Relaxed surfaces of LiGaTe2 (Pna21)

Miller indices refer to the conventional cell with roughly a = 7.5 Å, b = 9.0 Å, c = 7.2 Å. A slab's termination, or an adsorbate's site, needn't be the most stable one. Unless it was free, the lattice is the bulk crystal's, which may come from another functional.

A (010) slab (8 Ga, 8 Li and 16 Te atoms), relaxed in r2SCAN:
32
Lattice="7.1884 0 0 0 7.487 0 0 0 30.1138" pbc="T T F"
Te 6.453 6.874 6.815
Te 2.586 4.17 7.241
Li 3.856 6.629 7.529
Ga 0.148 4.802 7.818
Li 7.13 0.565 9.225
Te 6.197 3.151 9.437
Te 2.733 0.701 9.539
Ga 3.537 3.227 9.479
Te 2.697 4.449 11.644
Ga 3.576 6.937 11.688
Te 6.219 6.97 11.688
Li 7.109 4.358 11.776
Te 2.617 0.489 13.891
Ga 7.168 0.493 13.916
Li 3.547 3.064 13.906
Te 6.306 2.983 14.051
Te 6.306 6.727 16.063
Te 2.617 4.233 16.223
Ga 7.168 4.236 16.198
Li 3.547 6.807 16.208
Li 7.109 0.614 18.337
Ga 3.576 3.193 18.426
Te 6.219 3.226 18.426
Te 2.697 0.705 18.47
Te 2.733 4.445 20.575
Ga 3.537 6.97 20.635
Te 6.197 6.894 20.677
Li 7.13 4.309 20.889
Ga 0.148 1.059 22.296
Li 3.856 2.886 22.585
Te 2.586 0.427 22.873
Te 6.453 3.131 23.299

A (010) slab (8 Ga, 8 Li and 16 Te atoms), relaxed in r2SCAN:
32
Lattice="7.1884 0 0 0 7.487 0 0 0 30.059" pbc="T T F"
Te 2.619 0.197 6.802
Te 6.434 3.058 7.223
Li 3.694 2.571 7.529
Ga 0.42 0.804 7.742
Li 3.46 6.88 9.288
Ga 7.178 4.287 9.419
Te 6.269 6.777 9.359
Te 2.639 4.246 9.466
Te 6.207 3.238 11.624
Te 2.721 0.695 11.706
Li 7.128 0.652 11.671
Ga 3.561 3.2 11.681
Te 2.71 4.44 13.834
Li 7.136 4.408 13.942
Ga 3.545 6.938 13.873
Te 6.185 6.981 13.983
Te 2.591 0.506 16.076
Li 3.542 3.079 16.117
Ga 7.139 0.549 16.186
Te 6.304 3.047 16.225
Te 2.613 4.249 18.435
Ga 7.155 4.287 18.378
Li 3.534 6.835 18.388
Te 6.315 6.792 18.353
Ga 3.584 3.2 20.64
Te 6.233 3.241 20.593
Te 2.674 0.71 20.7
Li 7.054 0.607 20.771
Ga 4.014 6.683 22.317
Li 0.1 4.916 22.53
Te 2.84 4.429 22.836
Te 6.213 7.29 23.257

A (120) slab (12 Ga, 12 Li and 24 Te atoms), relaxed in r2SCAN:
48
Lattice="7.1884 0 0 0 17.4561 0 0 0 23.4529" pbc="T T F"
Te 2.598 17.269 6.7
Te 2.877 4.487 6.952
Te 2.925 8.657 7.245
Te 2.64 12.885 7.152
Li 0.307 4.207 7.624
Li 0.238 8.577 7.599
Ga 0.452 17.305 7.866
Ga 0.268 13.025 8.01
Li 3.345 2.07 8.159
Te 6.162 10.877 8.419
Li 3.387 15.271 8.407
Ga 3.483 6.382 8.521
Te 6.228 15.205 8.53
Te 6.239 1.893 8.611
Ga 3.453 10.816 8.588
Te 6.19 6.406 8.669
Te 2.568 1.854 10.921
Te 2.616 6.371 11.034
Ga 7.122 1.939 11.116
Ga 7.184 6.258 11.068
Li 7.082 10.682 11.087
Te 2.667 10.897 11.079
Te 2.692 15.153 11.127
Li 7.101 15.188 11.268
Li 3.507 4.079 12.185
Te 6.286 4.114 12.326
Ga 3.528 17.328 12.337
Te 6.262 8.371 12.373
Li 3.488 8.585 12.366
Te 6.21 12.896 12.419
Ga 3.589 13.009 12.385
Te 6.162 17.413 12.531
Te 2.596 12.861 14.783
Te 2.645 17.374 14.842
Te 2.634 4.062 14.923
Ga 7.047 8.451 14.865
Ga 7.077 12.885 14.932
Li 6.981 3.996 15.046
Te 2.568 8.39 15.034
Li 6.939 17.197 15.294
Ga 3.862 6.242 15.443
Ga 4.046 1.962 15.587
Li 3.901 15.06 15.828
Li 3.833 10.69 15.854
Te 6.519 10.61 16.207
Te 6.234 6.382 16.301
Te 6.471 14.78 16.501
Te 6.192 1.998 16.753

A (100) slab (8 Ga, 8 Li and 16 Te atoms), relaxed in r2SCAN:
32
Lattice="7.1884 0 0 0 8.9721 0 0 0 26.8897" pbc="T T F"
Te 6.625 7.781 6.858
Te 6.235 3.441 7.298
Li 4.036 7.92 7.471
Ga 3.826 3.443 8.037
Te 2.576 5.634 8.187
Ga 7.04 5.764 8.322
Li 7.027 0.979 8.444
Te 2.684 1.197 8.562
Li 3.517 5.599 10.835
Te 6.298 5.642 10.871
Te 6.17 1.026 11.081
Ga 3.536 1.067 11.084
Te 2.565 7.848 12.107
Ga 7.104 7.792 12.133
Te 2.699 3.268 12.244
Li 7.122 3.354 12.212
Te 6.293 7.754 14.646
Li 3.527 7.84 14.678
Ga 3.51 3.306 14.757
Te 6.159 3.362 14.782
Te 2.576 5.512 15.808
Ga 7.13 5.553 15.805
Te 2.704 1.156 16.019
Li 7.112 1.113 16.055
Te 6.278 5.683 18.328
Li 3.432 5.465 18.446
Ga 3.446 1.278 18.568
Te 6.17 1.148 18.703
Ga 0.232 7.929 18.853
Li 0.442 3.434 19.419
Te 2.641 7.927 19.592
Te 3.031 3.294 20.032

A (011) slab (8 Ga, 8 Li and 16 Te atoms), relaxed in r2SCAN with the first 12 atoms held:
32
Lattice="7.487 0 0 0 11.4966 0 0 0 24.7367" pbc="T T F"
Te 4.443 4.344 10.663
Te 6.787 10.093 10.663
Ga 6.94 3.866 11.363
Ga 4.291 9.614 11.363
Te 3.246 0.436 11.997
Te 0.498 6.185 11.997
Li 3.076 5.611 12.74
Li 0.668 11.359 12.74
Te 6.989 2.263 13.46
Te 4.241 8.011 13.46
Li 4.411 1.663 14.183
Li 6.819 7.411 14.183
Te 4.19 1.387 7.583
Te 7.041 7.135 7.583
Li 0.566 4.743 7.757
Li 3.177 10.491 7.757
Li 6.444 0.59 8.813
Li 4.786 6.338 8.813
Te 0.728 2.661 9.389
Te 3.015 8.409 9.389
Ga 3.303 2.065 9.891
Ga 0.441 7.814 9.891
Te 3.011 3.909 14.894
Te 0.732 9.657 14.894
Ga 0.46 3.439 15.624
Ga 3.284 9.187 15.624
Ga 4.336 5.604 16.277
Ga 6.894 11.352 16.277
Te 6.881 5.694 16.426
Te 4.349 11.443 16.426
Te 0.522 1.721 17.577
Te 3.222 7.469 17.577

A (010) slab (12 Ga, 12 Li and 24 Te atoms), relaxed in r2SCAN with the first 16 atoms held:
48
Lattice="7.1884 0 0 0 7.487 0 0 0 39.0859" pbc="T T F"
Te 6.35 6.787 16.102
Te 2.646 4.241 16.227
Ga 0.007 4.291 16.166
Li 3.585 6.819 16.21
Li 7.179 0.668 18.389
Ga 3.601 3.196 18.433
Te 6.24 3.246 18.372
Te 2.755 0.7 18.498
Te 2.755 4.443 20.588
Li 7.179 4.411 20.697
Ga 3.601 6.94 20.652
Te 6.24 6.989 20.713
Ga 0.007 0.547 22.919
Te 2.646 0.498 22.859
Li 3.585 3.076 22.875
Te 6.35 3.044 22.984
Te 6.502 6.916 6.812
Te 2.636 4.208 7.238
Li 3.91 6.665 7.545
Ga 0.2 4.845 7.815
Li 7.164 0.598 9.235
Te 6.239 3.19 9.422
Te 2.771 0.74 9.545
Ga 3.58 3.264 9.479
Te 2.738 4.486 11.642
Ga 3.611 6.976 11.697
Te 6.253 7.013 11.709
Li 7.151 4.403 11.755
Ga 0.011 0.54 13.939
Te 2.651 0.518 13.904
Li 3.583 3.093 13.903
Te 6.343 3.035 14.022
Ga 0.011 4.283 25.147
Te 6.343 6.778 25.064
Te 2.651 4.262 25.181
Li 3.583 6.836 25.183
Li 7.151 0.66 27.331
Te 2.738 0.742 27.444
Ga 3.611 3.233 27.389
Te 6.253 3.269 27.376
Te 2.771 4.483 29.541
Ga 3.58 7.007 29.607
Te 6.239 6.933 29.664
Li 7.164 4.341 29.851
Ga 0.2 1.102 31.271
Li 3.91 2.921 31.54
Te 2.636 0.465 31.848
Te 6.502 3.173 32.274

A (010) slab (12 Ga, 12 Li and 24 Te atoms), relaxed in r2SCAN with the first 16 atoms held:
48
Lattice="7.1884 0 0 0 7.487 0 0 0 39.0311" pbc="T T F"
Te 2.646 0.498 16.102
Li 3.585 3.076 16.119
Ga 0.007 0.547 16.163
Te 6.35 3.044 16.227
Te 6.35 6.787 18.318
Te 2.646 4.241 18.443
Ga 0.007 4.291 18.382
Li 3.585 6.819 18.426
Li 7.179 0.668 20.605
Ga 3.601 3.196 20.649
Te 6.24 3.246 20.588
Te 2.755 0.7 20.713
Te 2.755 4.443 22.804
Li 7.179 4.411 22.912
Ga 3.601 6.94 22.868
Te 6.24 6.989 22.929
Te 2.664 0.202 6.811
Te 6.479 3.063 7.225
Li 3.738 2.577 7.531
Ga 0.461 0.808 7.74
Li 3.494 6.892 9.303
Ga 0.034 4.29 9.422
Te 6.31 6.778 9.353
Te 2.683 4.252 9.472
Te 6.253 3.24 11.627
Te 2.764 0.702 11.722
Li 7.173 0.656 11.66
Ga 3.607 3.206 11.687
Te 2.757 4.446 13.841
Li 7.183 4.408 13.946
Ga 3.595 6.944 13.889
Te 6.236 6.982 13.966
Ga 0 0.543 25.143
Te 2.641 0.505 25.065
Li 3.589 3.079 25.085
Te 6.352 3.041 25.191
Ga 0.013 4.281 27.344
Te 6.358 6.785 27.309
Te 2.659 4.247 27.405
Li 3.579 6.831 27.371
Ga 3.629 3.197 29.609
Te 6.278 3.235 29.559
Li 7.088 0.595 29.729
Te 2.715 0.709 29.678
Ga 4.055 6.679 31.291
Li 0.144 4.91 31.5
Te 2.885 4.424 31.806
Te 6.259 7.285 32.22
